Relaxed structures: YPbAsI2

In YPbAsI2, every Y atom was replaced by Sc, In, Lu or Bi. Each began in the structure of YPbAsI2, and the atoms and the lattice relaxed within its symmetry.

InPbAsI2 (P-6m2), held on the lattice of YPbAsI2, relaxed in rVV10:
{"group": "P-6m2", "cell": {"a": 4.645, "c": 11.998}, "sites": [["As", "1e", "2/3", "1/3", 0], ["I", "2i", "2/3", "1/3", 0.3316], ["In", "1a", 0, 0, 0], ["Pb", "1d", "1/3", "2/3", 0.5]]}
